Relaxed structures from a DFT study of C on O's site next to a vacancy of O in Al2O3 (R-3c)

They can include metastable forms and reference structures, such as a clean host or a free molecule. Learned potentials proposed many of the starting structures, and made any amorphous part.

A periodic cell (Al76CO112, charge +2), relaxed in HSE06:
189
Lattice="4.7529 10.9763 -4.3267 7.1293 -9.6043 -4.3267 -11.8822 -1.372 -4.3267" pbc="T T T"
O -0.725 -1.496 -11.891
O 1.638 0.12 -11.908
O -0.911 1.375 -11.909
Al -0.003 0.003 -11.061
Al 0.008 -2.735 -10.568
Al -2.365 1.379 -10.578
Al 2.375 1.37 -10.593
O -3.826 -4.13 -9.753
O 5.491 1.247 -9.762
O -1.623 -5.336 -9.721
O 0.925 -4.105 -9.725
O 3.111 -2.854 -9.728
O -1.647 -2.849 -9.739
O -4.005 -1.27 -9.743
O 5.496 -1.286 -9.737
O 0.739 -1.247 -9.726
O -1.442 0.013 -9.731
O 3.303 -0.002 -9.749
O -4.008 1.259 -9.734
O 0.742 1.271 -9.72
O -1.633 2.865 -9.712
O 3.094 2.851 -9.734
O -3.82 4.12 -9.725
O 0.923 4.116 -9.72
O -1.634 5.375 -9.715
Al -4.762 -5.49 -8.9
Al 0.021 -5.474 -8.87
Al -2.365 -1.366 -8.898
Al 2.388 -1.362 -8.894
Al 7.138 -1.386 -8.89
Al -4.733 2.739 -8.892
Al 0.015 2.744 -8.911
Al 4.767 2.737 -8.929
Al -2.39 6.874 -8.909
Al -4.757 -8.235 -8.458
Al -2.374 -4.102 -8.401
Al 2.362 -4.097 -8.402
Al -4.742 0.001 -8.421
Al 0.007 0 -8.413
Al 4.782 -0.017 -8.441
Al 9.512 -0.01 -8.411
Al -2.378 4.119 -8.408
Al 2.393 4.115 -8.413
Al -4.762 8.235 -8.41
O -0.933 -9.594 -7.59
O -3.113 -8.338 -7.594
O -5.473 -6.75 -7.586
O -0.738 -6.747 -7.579
O -3.296 -5.494 -7.585
O 1.447 -5.479 -7.567
O -5.477 -4.227 -7.572
O -0.729 -4.221 -7.559
O 3.99 -4.2 -7.57
O -3.105 -2.631 -7.571
O 1.638 -2.601 -7.566
O 6.384 -2.613 -7.554
O -5.673 -1.367 -7.578
O -0.921 -1.366 -7.572
O 3.825 -1.353 -7.574
O 8.585 -1.405 -7.593
O -3.103 -0.115 -7.574
O 6.422 -0.12 -7.583
O -5.475 1.485 -7.572
O 4.086 1.473 -7.63
O 8.794 1.475 -7.572
O -3.288 2.747 -7.564
O 6.245 2.738 -7.584
O -5.475 4.003 -7.563
O 4.052 3.998 -7.594
O 8.791 4.005 -7.567
O -7.859 5.578 -7.574
O -3.086 5.601 -7.551
O -5.675 6.855 -7.567
O -0.948 6.914 -7.59
O -3.116 8.124 -7.575
O 1.642 -0.057 -7.53
O -0.722 1.485 -7.547
O 1.46 2.766 -7.483
O -0.685 4.019 -7.499
O 1.627 5.55 -7.517
Al 2.499 1.398 -6.793
Al -0.059 5.606 -6.824
Al -2.382 9.611 -6.753
Al -7.122 -6.856 -6.733
Al -2.382 -6.865 -6.736
Al 2.363 -6.863 -6.731
Al -4.755 -2.743 -6.742
Al -0.008 -2.732 -6.724
Al 4.721 -2.729 -6.714
Al 9.516 -2.732 -6.731
Al -7.11 1.361 -6.717
Al -2.405 1.357 -6.724
Al 7.163 1.355 -6.739
Al -4.752 5.489 -6.721
Al 4.773 5.477 -6.747
Al 2.383 -9.614 -6.257
Al -4.749 -5.487 -6.258
Al -7.135 -1.381 -6.25
Al -2.379 -1.373 -6.254
Al -0.074 2.69 -6.279
Al 4.859 2.738 -6.298
Al -0.005 -5.479 -6.239
Al 4.718 -5.468 -6.226
Al 2.357 -1.364 -6.247
Al 7.13 -1.369 -6.243
Al -4.757 2.75 -6.245
Al -9.474 2.838 -6.154
Al 2.392 6.832 -6.247
Al -2.397 6.868 -6.249
Al 7.134 6.857 -6.246
O 7.861 -5.61 -5.476
O -8.633 1.376 -5.467
O 3.253 2.573 -5.494
O 3.106 -8.125 -5.412
O 0.921 -6.86 -5.419
O 5.66 -6.86 -5.423
O -1.659 -5.599 -5.4
O 3.09 -5.594 -5.4
O -8.784 -4.004 -5.407
O -4.025 -4.012 -5.4
O 0.724 -3.99 -5.401
O 5.464 -3.99 -5.395
O -6.211 -2.743 -5.423
O -1.459 -2.738 -5.402
O 3.286 -2.728 -5.401
O -8.785 -1.482 -5.416
O -4.03 -1.484 -5.414
O 5.482 -1.482 -5.409
O 0.715 -1.447 -5.395
O -6.422 0.116 -5.412
O -1.653 0.112 -5.41
O 3.104 0.119 -5.42
O -3.846 1.365 -5.409
O 5.712 1.355 -5.424
O -6.417 2.635 -5.409
O -1.668 2.63 -5.395
O -4.03 4.234 -5.406
O 5.502 4.229 -5.406
O -1.368 5.43 -5.408
O 3.307 5.45 -5.421
O 0.743 6.609 -5.384
O 5.477 6.742 -5.408
O 3.099 8.315 -5.402
O 0.918 9.572 -5.417
O 0.893 1.534 -5.214
Al 4.751 -8.239 -4.569
Al -2.376 -4.108 -4.575
Al 2.374 -4.107 -4.559
Al -9.522 0.002 -4.585
Al -4.774 -0.005 -4.569
Al 4.791 -0.008 -4.576
Al 2.584 4.018 -4.609
Al 4.753 8.227 -4.564
Al -0.06 -0.037 -4.484
Al -2.404 4.115 -4.547
C 1.045 2.871 -4.205
Al 2.393 -6.856 -4.091
Al -0.001 -2.761 -4.079
Al -4.751 -2.718 -4.114
Al 4.75 -2.742 -4.076
Al 2.466 1.297 -4.116
Al -7.129 1.378 -4.078
Al -2.43 1.355 -4.079
Al 4.789 5.5 -4.089
Al -0.042 5.519 -3.959
O -5.494 -1.262 -3.263
O 4.019 -1.248 -3.251
O -5.485 1.26 -3.252
O 1.658 -5.377 -3.244
O -0.934 -4.139 -3.245
O 3.834 -4.111 -3.235
O -3.121 -2.89 -3.232
O 1.644 -2.856 -3.239
O -0.733 -1.298 -3.224
O -3.319 -0.029 -3.246
O 1.45 0.015 -3.248
O -0.831 1.176 -3.206
O 4.037 1.267 -3.248
O -3.129 2.857 -3.247
O 3.813 4.077 -3.236
O -1.026 4.19 -3.198
O 1.646 5.278 -3.247
Al -0.112 2.727 -2.517
Al -2.387 -1.396 -2.396
Al 2.369 -1.373 -2.4
Al -0.018 -0.007 -1.888
O 0.917 -1.373 -1.076
O -1.659 -0.138 -1.064
O 0.731 1.503 -1.142

A periodic cell (Al76CO112, charge +1, net moment 1 μB), relaxed in HSE06:
189
Lattice="4.7529 10.9763 -4.3267 7.1293 -9.6043 -4.3267 -11.8822 -1.372 -4.3267" pbc="T T T"
O -0.725 -1.482 -11.905
O 1.653 0.11 -11.894
O -0.914 1.377 -11.896
Al 0 -0.003 -11.072
Al 0.008 -2.746 -10.58
Al -2.363 1.382 -10.585
Al 2.37 1.37 -10.589
O 0.723 -1.264 -9.751
O -1.659 -5.36 -9.724
O -3.841 -4.093 -9.71
O 0.923 -4.12 -9.737
O 3.107 -2.857 -9.736
O -1.646 -2.845 -9.733
O -4.032 -1.255 -9.736
O 5.473 -1.252 -9.729
O -1.459 -0.001 -9.741
O 3.293 0.011 -9.715
O -4.021 1.259 -9.747
O 0.734 1.263 -9.722
O 5.472 1.26 -9.73
O 3.102 2.85 -9.723
O -1.648 2.857 -9.732
O -3.828 4.108 -9.734
O 0.928 4.105 -9.713
O -1.647 5.374 -9.725
Al 4.753 2.75 -8.961
Al -4.763 -5.475 -8.877
Al -0.004 -5.488 -8.898
Al -2.382 -1.374 -8.891
Al 2.368 -1.392 -8.915
Al 7.13 -1.355 -8.895
Al -4.731 2.74 -8.879
Al -0.014 2.74 -8.891
Al -2.373 6.859 -8.891
Al -4.752 -8.224 -8.414
Al -2.383 -4.117 -8.399
Al 2.376 -4.129 -8.413
Al -4.742 0.01 -8.403
Al -0.033 -0.014 -8.442
Al 4.751 -0.005 -8.41
Al 9.515 0.001 -8.426
Al -2.367 4.119 -8.406
Al 2.381 4.119 -8.405
Al -4.756 8.231 -8.405
O -0.923 -9.603 -7.573
O -3.103 -8.344 -7.567
O -0.732 -6.752 -7.569
O -5.481 -6.745 -7.557
O 1.453 -5.493 -7.573
O -5.49 -4.225 -7.564
O -0.731 -4.232 -7.569
O 4.02 -4.222 -7.567
O 1.647 -2.651 -7.574
O -3.107 -2.629 -7.569
O 6.381 -2.607 -7.566
O -5.667 -1.371 -7.582
O -0.927 -1.378 -7.578
O 3.817 -1.359 -7.555
O 8.575 -1.338 -7.563
O 1.619 -0.179 -7.612
O -3.099 -0.107 -7.577
O 6.394 -0.098 -7.569
O -5.477 1.488 -7.573
O -0.709 1.486 -7.58
O 8.803 1.485 -7.582
O -3.285 2.741 -7.57
O 6.274 2.715 -7.632
O -5.454 4.008 -7.577
O -0.708 3.998 -7.566
O 8.79 4.006 -7.578
O -7.855 5.616 -7.57
O -3.096 5.6 -7.568
O 1.653 5.601 -7.569
O -5.668 6.854 -7.57
O -0.923 6.866 -7.571
O -3.108 8.123 -7.569
O -3.3 -5.483 -7.549
O 4.008 1.515 -7.504
O 1.518 2.747 -7.501
O 4.035 3.972 -7.515
Al 2.295 1.245 -6.844
Al -7.125 -6.859 -6.727
Al -2.379 -6.861 -6.73
Al 2.383 -6.86 -6.748
Al -0.008 -2.751 -6.735
Al -4.756 -2.746 -6.729
Al 4.744 -2.743 -6.723
Al 9.508 -2.684 -6.705
Al 7.197 1.337 -6.74
Al -7.148 1.393 -6.744
Al -2.361 1.374 -6.731
Al -4.741 5.488 -6.727
Al -0.001 5.499 -6.729
Al 4.755 5.503 -6.723
Al -2.379 9.605 -6.735
Al 4.986 2.762 -6.395
Al 2.379 -9.601 -6.26
Al 0.001 -5.486 -6.257
Al 4.764 -5.486 -6.251
Al -2.384 -1.378 -6.253
Al 2.366 -1.411 -6.261
Al 2.365 6.876 -6.262
Al -4.753 -5.493 -6.237
Al -7.128 -1.37 -6.25
Al 7.117 -1.375 -6.245
Al -4.75 2.741 -6.242
Al -9.544 2.777 -6.221
Al 0.022 2.757 -6.22
Al 7.137 6.841 -6.248
Al -2.375 6.865 -6.25
O 0.946 1.327 -5.476
O 3.115 -8.115 -5.425
O 0.921 -6.857 -5.41
O 5.679 -6.863 -5.415
O -1.639 -5.613 -5.391
O 3.107 -5.596 -5.413
O 7.843 -5.582 -5.37
O -8.776 -4.017 -5.406
O -4.028 -4.006 -5.405
O 0.727 -4.01 -5.407
O 5.473 -3.993 -5.402
O -1.457 -2.751 -5.414
O -6.213 -2.743 -5.411
O 3.29 -2.735 -5.399
O -8.783 -1.486 -5.419
O -4.031 -1.484 -5.412
O 0.729 -1.492 -5.418
O 5.468 -1.47 -5.408
O -6.408 0.116 -5.416
O -1.655 0.106 -5.423
O 3.108 0.202 -5.428
O -8.592 1.38 -5.421
O -3.827 1.373 -5.409
O 5.67 1.399 -5.421
O -6.4 2.634 -5.405
O -1.632 2.63 -5.404
O -4.021 4.226 -5.406
O 5.484 4.201 -5.417
O 0.729 4.278 -5.412
O -1.464 5.497 -5.404
O 3.301 5.491 -5.413
O 5.484 6.734 -5.402
O 0.719 6.771 -5.412
O 3.101 8.34 -5.408
O 0.918 9.613 -5.412
Al 4.767 -8.232 -4.579
Al -2.38 -4.118 -4.571
Al 2.372 -4.12 -4.563
Al -9.51 0.001 -4.579
Al -4.758 0.001 -4.574
Al -0.032 -0.024 -4.578
Al 4.778 0.012 -4.566
Al -2.375 4.113 -4.564
Al 4.749 8.233 -4.562
Al 2.318 4.343 -4.433
Al 2.411 -6.848 -4.117
Al -0.003 -2.757 -4.087
Al -4.756 -2.741 -4.088
Al 4.749 -2.742 -4.079
Al -7.13 1.373 -4.095
Al -2.38 1.368 -4.086
Al -0.047 5.521 -4.076
Al 4.792 5.517 -4.068
Al 2.335 1.184 -4.002
C 1.734 2.841 -3.401
O -0.749 -1.286 -3.255
O 4.013 -1.254 -3.255
O -3.305 -0.002 -3.253
O -0.736 1.225 -3.255
O 4.05 1.254 -3.278
O -3.101 2.857 -3.251
O 1.649 -5.4 -3.243
O -0.923 -4.125 -3.243
O 3.83 -4.12 -3.243
O -3.108 -2.857 -3.249
O 1.643 -2.888 -3.238
O -5.486 -1.259 -3.245
O 1.419 -0.125 -3.243
O -5.485 1.259 -3.245
O -0.931 4.128 -3.239
O 3.888 4.19 -3.239
O 1.608 5.51 -3.218
Al -2.385 -1.372 -2.413
Al 2.379 -1.425 -2.379
Al 0.017 2.723 -2.412
Al -0.006 -0.023 -1.922
O 0.921 -1.39 -1.071
O -1.649 -0.119 -1.088
O 0.719 1.462 -1.069

A periodic cell (Al76CO112), relaxed in HSE06:
189
Lattice="4.7529 10.9763 -4.3267 7.1293 -9.6043 -4.3267 -11.8822 -1.372 -4.3267" pbc="T T T"
O -0.73 -1.479 -11.901
O 1.649 0.105 -11.892
O -0.929 1.373 -11.887
Al -0.001 0.008 -11.053
Al 0.008 -2.738 -10.573
Al -2.383 1.369 -10.577
Al 2.376 1.366 -10.57
O -1.627 -5.388 -9.761
O -3.829 -4.097 -9.705
O 0.918 -4.117 -9.739
O -1.642 -2.857 -9.742
O 3.097 -2.858 -9.735
O -4.021 -1.259 -9.734
O 0.726 -1.26 -9.735
O 5.481 -1.26 -9.734
O -1.46 -0.003 -9.735
O 3.298 -0.01 -9.731
O -4.036 1.261 -9.725
O 0.722 1.258 -9.732
O 5.493 1.26 -9.741
O -1.668 2.851 -9.729
O 3.102 2.858 -9.738
O -3.856 4.116 -9.732
O 0.916 4.12 -9.73
O -1.665 5.373 -9.727
Al -4.775 -5.456 -8.857
Al 0.002 -5.491 -8.893
Al -2.377 -1.369 -8.891
Al 2.375 -1.372 -8.889
Al 7.131 -1.365 -8.89
Al -4.764 2.733 -8.889
Al -0.012 2.746 -8.898
Al 4.753 2.736 -8.912
Al -2.38 6.851 -8.884
Al -4.772 -8.224 -8.414
Al -2.378 -4.109 -8.409
Al 2.379 -4.118 -8.412
Al -4.765 -0.008 -8.407
Al 0 0.003 -8.41
Al 4.754 -0.008 -8.416
Al 9.496 0.018 -8.416
Al -2.395 4.111 -8.413
Al 2.37 4.113 -8.421
Al -4.742 8.238 -8.415
O -3.112 -8.347 -7.555
O -3.291 -5.476 -7.558
O 1.456 -5.497 -7.587
O -5.485 -4.231 -7.558
O -0.726 -4.227 -7.58
O 4.025 -4.233 -7.575
O -3.088 -2.63 -7.563
O 1.648 -2.637 -7.574
O 6.395 -2.617 -7.569
O -5.637 -1.407 -7.571
O -0.921 -1.369 -7.571
O 3.832 -1.378 -7.572
O 8.583 -1.337 -7.566
O -3.113 -0.108 -7.567
O 1.654 -0.114 -7.577
O 6.4 -0.107 -7.573
O -5.555 1.48 -7.565
O -0.747 1.483 -7.58
O 4.039 1.475 -7.611
O 8.774 1.493 -7.571
O -3.338 2.739 -7.572
O 1.442 2.745 -7.593
O 6.214 2.752 -7.565
O -5.526 4.014 -7.586
O -0.751 4.002 -7.587
O 4.038 4.015 -7.606
O 8.77 4.004 -7.566
O -7.842 5.595 -7.584
O -3.119 5.593 -7.57
O 1.656 5.599 -7.561
O -5.676 6.864 -7.579
O -0.928 6.857 -7.572
O -3.101 8.114 -7.568
O -0.919 -9.625 -7.533
O -5.494 -6.744 -7.537
O -0.722 -6.738 -7.55
Al 4.75 5.482 -6.799
Al -7.136 -6.868 -6.724
Al -2.386 -6.86 -6.725
Al 2.39 -6.855 -6.732
Al -4.729 -2.757 -6.723
Al 4.751 -2.75 -6.732
Al 0.002 -2.744 -6.734
Al 9.502 -2.711 -6.74
Al -2.391 1.372 -6.726
Al 2.389 1.381 -6.74
Al 7.132 1.365 -6.727
Al -4.757 5.491 -6.72
Al -0.021 5.487 -6.738
Al -2.369 9.594 -6.72
Al -7.172 1.22 -6.616
Al -4.782 2.729 -6.252
Al -0.013 2.728 -6.267
Al 4.774 2.732 -6.285
Al 7.148 6.872 -6.276
Al 2.384 -9.604 -6.247
Al -4.765 -5.495 -6.234
Al -0.004 -5.492 -6.25
Al 4.788 -5.507 -6.249
Al -7.111 -1.434 -6.249
Al -2.368 -1.368 -6.243
Al 2.381 -1.366 -6.25
Al 7.13 -1.372 -6.248
Al -2.382 6.86 -6.243
Al 2.364 6.866 -6.241
Al -9.614 2.769 -6.128
O -6.451 2.631 -5.466
O 3.152 2.637 -5.544
O 0.674 4.257 -5.477
O 5.484 6.811 -5.46
O 3.108 -8.121 -5.409
O 0.928 -6.863 -5.414
O 5.674 -6.863 -5.395
O -1.651 -5.596 -5.405
O 3.111 -5.602 -5.417
O -8.779 -4.005 -5.408
O -4.023 -4.012 -5.4
O 0.727 -4.011 -5.413
O 5.475 -4.001 -5.401
O -6.196 -2.766 -5.397
O -1.451 -2.746 -5.407
O 3.296 -2.746 -5.413
O -8.767 -1.489 -5.404
O -4.014 -1.492 -5.399
O 0.728 -1.488 -5.417
O 5.486 -1.493 -5.407
O -6.392 0.063 -5.378
O -1.646 0.117 -5.405
O 3.125 0.105 -5.408
O -3.847 1.369 -5.413
O 0.926 1.365 -5.45
O 5.685 1.364 -5.416
O -1.659 2.634 -5.416
O -4.041 4.218 -5.417
O 5.451 4.247 -5.376
O -1.472 5.499 -5.406
O 3.316 5.467 -5.365
O 0.718 6.765 -5.42
O 3.105 8.345 -5.406
O 0.926 9.61 -5.409
O 7.805 -5.559 -5.311
O -8.531 1.374 -5.279
Al 2.281 4.062 -4.694
Al 4.762 -8.224 -4.572
Al -2.375 -4.116 -4.564
Al 2.378 -4.119 -4.586
Al -9.512 -0.006 -4.558
Al -4.738 -0.009 -4.558
Al 0.026 0.015 -4.576
Al 4.776 -0.022 -4.571
Al -2.374 4.121 -4.567
Al 4.75 8.303 -4.575
Al 4.842 5.66 -4.229
Al 2.385 -6.865 -4.097
Al 4.748 -2.756 -4.089
Al -4.75 -2.749 -4.079
Al 0.002 -2.731 -4.091
Al -2.353 1.378 -4.081
Al 2.437 1.359 -4.069
Al 0.013 5.507 -4.067
Al -7.142 1.358 -4.016
O 1.65 -5.383 -3.251
O 1.654 -2.861 -3.257
O 1.462 -0.038 -3.264
O -0.692 1.277 -3.254
O -0.924 -4.114 -3.241
O 3.828 -4.127 -3.247
O -3.099 -2.855 -3.242
O -5.47 -1.265 -3.236
O -0.729 -1.257 -3.247
O 4.034 -1.295 -3.237
O -3.29 0.008 -3.245
O 4.115 1.17 -3.242
O -5.477 1.267 -3.248
O -3.096 2.854 -3.25
C 1.981 2.954 -3.215
O -0.91 4.125 -3.243
O 1.635 5.508 -3.244
Al 0.147 2.772 -2.46
Al -2.368 -1.366 -2.406
Al 2.375 -1.374 -2.411
Al 0.01 0.029 -1.937
O 0.927 -1.35 -1.086
O -1.644 -0.109 -1.084
O 0.725 1.483 -1.052

A periodic cell (Al76CO112, charge +2), relaxed in DD-r2SCAN (32.2% exact exchange):
189
Lattice="4.7188 10.8976 -4.2966 7.0782 -9.5354 -4.2966 -11.797 -1.3622 -4.2966" pbc="T T T"
O -0.722 -1.485 -11.808
O 1.624 0.118 -11.824
O -0.906 1.364 -11.825
Al -0.005 0.001 -10.981
Al 0.006 -2.717 -10.494
Al -2.349 1.368 -10.503
Al 2.356 1.359 -10.518
O -1.613 -5.3 -9.652
O -3.801 -4.102 -9.684
O 0.915 -4.077 -9.657
O -1.636 -2.829 -9.67
O 3.087 -2.834 -9.659
O -3.978 -1.263 -9.673
O 5.455 -1.279 -9.668
O 0.732 -1.24 -9.658
O -1.434 0.011 -9.662
O 3.277 -0.003 -9.679
O -3.981 1.249 -9.664
O 5.45 1.238 -9.692
O 0.735 1.261 -9.651
O 3.071 2.829 -9.665
O -3.795 4.089 -9.656
O 0.914 4.085 -9.65
O -1.622 2.842 -9.642
O -1.623 5.336 -9.645
Al 4.731 2.715 -8.864
Al -4.73 -5.452 -8.836
Al 0.019 -5.436 -8.807
Al -2.35 -1.358 -8.833
Al 2.368 -1.353 -8.83
Al 7.085 -1.377 -8.826
Al -4.7 2.718 -8.827
Al 0.013 2.722 -8.844
Al -2.375 6.823 -8.844
Al -4.725 -8.177 -8.397
Al -4.71 0 -8.362
Al 0.005 -0.002 -8.353
Al 4.746 -0.018 -8.381
Al 9.442 -0.011 -8.352
Al 2.375 4.084 -8.354
Al -4.73 8.175 -8.351
Al -2.359 -4.074 -8.342
Al 2.343 -4.07 -8.343
Al -2.362 4.088 -8.348
O 4.053 1.461 -7.574
O -0.927 -9.526 -7.535
O -3.093 -8.278 -7.54
O -5.436 -6.703 -7.532
O -0.735 -6.701 -7.525
O -3.274 -5.456 -7.53
O 1.436 -5.441 -7.512
O -5.44 -4.198 -7.518
O -0.726 -4.191 -7.505
O 3.959 -4.17 -7.515
O -3.085 -2.615 -7.517
O 1.624 -2.585 -7.512
O 6.336 -2.595 -7.5
O -5.633 -1.359 -7.523
O -0.916 -1.357 -7.518
O 8.522 -1.396 -7.538
O 3.797 -1.345 -7.519
O -3.083 -0.115 -7.52
O 1.628 -0.059 -7.477
O 6.373 -0.12 -7.528
O -5.438 1.472 -7.518
O -0.719 1.472 -7.493
O 8.729 1.462 -7.518
O -3.265 2.725 -7.509
O 6.199 2.717 -7.53
O -5.437 3.974 -7.508
O 4.02 3.969 -7.538
O 8.725 3.976 -7.512
O -7.804 5.537 -7.519
O 1.614 5.508 -7.464
O -3.065 5.559 -7.497
O -5.635 6.805 -7.513
O -0.942 6.863 -7.535
O -3.096 8.065 -7.52
O 1.448 2.745 -7.43
O -0.682 3.989 -7.443
Al -0.06 5.566 -6.775
Al -7.073 -6.809 -6.683
Al -2.367 -6.817 -6.686
Al 2.344 -6.815 -6.681
Al -4.723 -2.724 -6.693
Al -0.01 -2.714 -6.675
Al 4.686 -2.71 -6.665
Al 9.446 -2.714 -6.682
Al -7.061 1.35 -6.669
Al -2.389 1.346 -6.675
Al 7.11 1.344 -6.69
Al 2.476 1.385 -6.742
Al -4.719 5.449 -6.671
Al 4.737 5.437 -6.698
Al -2.367 9.541 -6.703
Al 4.822 2.717 -6.253
Al 2.364 -9.546 -6.212
Al -4.717 -5.449 -6.213
Al -0.007 -5.441 -6.195
Al 4.681 -5.429 -6.181
Al -7.086 -1.372 -6.206
Al -2.364 -1.365 -6.21
Al 2.339 -1.357 -6.203
Al 7.077 -1.36 -6.198
Al -4.725 2.729 -6.2
Al -0.074 2.667 -6.231
Al -2.381 6.817 -6.204
Al 2.373 6.784 -6.203
Al 7.081 6.807 -6.202
Al -9.407 2.817 -6.111
O 3.228 2.553 -5.451
O 3.082 -8.069 -5.373
O 0.912 -6.812 -5.379
O 5.616 -6.812 -5.382
O -1.648 -5.56 -5.361
O 3.066 -5.554 -5.36
O 7.803 -5.571 -5.438
O -8.722 -3.977 -5.367
O -3.997 -3.985 -5.361
O 0.717 -3.964 -5.362
O 5.423 -3.963 -5.355
O -6.169 -2.725 -5.383
O -1.451 -2.719 -5.362
O 3.26 -2.71 -5.362
O -8.724 -1.471 -5.377
O -4.002 -1.474 -5.375
O 5.442 -1.473 -5.369
O 0.709 -1.438 -5.357
O -6.378 0.114 -5.373
O -1.642 0.109 -5.371
O 3.081 0.114 -5.381
O 5.668 1.344 -5.384
O -8.573 1.365 -5.427
O -3.822 1.354 -5.37
O -6.373 2.615 -5.37
O -1.658 2.609 -5.355
O -4.002 4.201 -5.367
O 5.461 4.197 -5.367
O -1.361 5.389 -5.369
O 3.283 5.412 -5.382
O 5.438 6.694 -5.369
O 3.076 8.254 -5.363
O 0.909 9.502 -5.378
O 0.736 6.561 -5.344
O 0.891 1.516 -5.181
Al -9.456 0.001 -4.551
Al 2.57 3.992 -4.577
Al 4.715 -8.182 -4.534
Al -2.36 -4.08 -4.54
Al 2.354 -4.079 -4.525
Al -4.741 -0.006 -4.535
Al -0.059 -0.036 -4.454
Al 4.755 -0.01 -4.542
Al -2.389 4.084 -4.512
Al 4.717 8.168 -4.53
C 1.032 2.861 -4.179
Al 2.373 -6.808 -4.061
Al -4.719 -2.7 -4.084
Al -2.414 1.344 -4.051
Al 2.445 1.285 -4.089
Al 4.755 5.46 -4.059
Al -0.003 -2.742 -4.05
Al 4.714 -2.723 -4.047
Al -7.08 1.367 -4.049
Al -0.045 5.479 -3.93
O 1.644 -5.34 -3.22
O -0.928 -4.11 -3.221
O 3.806 -4.083 -3.21
O -3.101 -2.87 -3.207
O 1.63 -2.836 -3.215
O -5.456 -1.255 -3.238
O -0.73 -1.289 -3.2
O 3.988 -1.241 -3.226
O -3.296 -0.029 -3.222
O 1.439 0.014 -3.224
O -0.826 1.17 -3.184
O -5.448 1.25 -3.228
O 4.004 1.258 -3.224
O -3.109 2.835 -3.222
O 3.786 4.048 -3.213
O -1.021 4.16 -3.171
O 1.633 5.241 -3.223
Al -0.117 2.708 -2.493
Al -2.372 -1.386 -2.377
Al 2.35 -1.364 -2.381
Al -0.02 -0.008 -1.876
O 0.908 -1.364 -1.067
O -1.649 -0.136 -1.055
O 0.723 1.491 -1.133
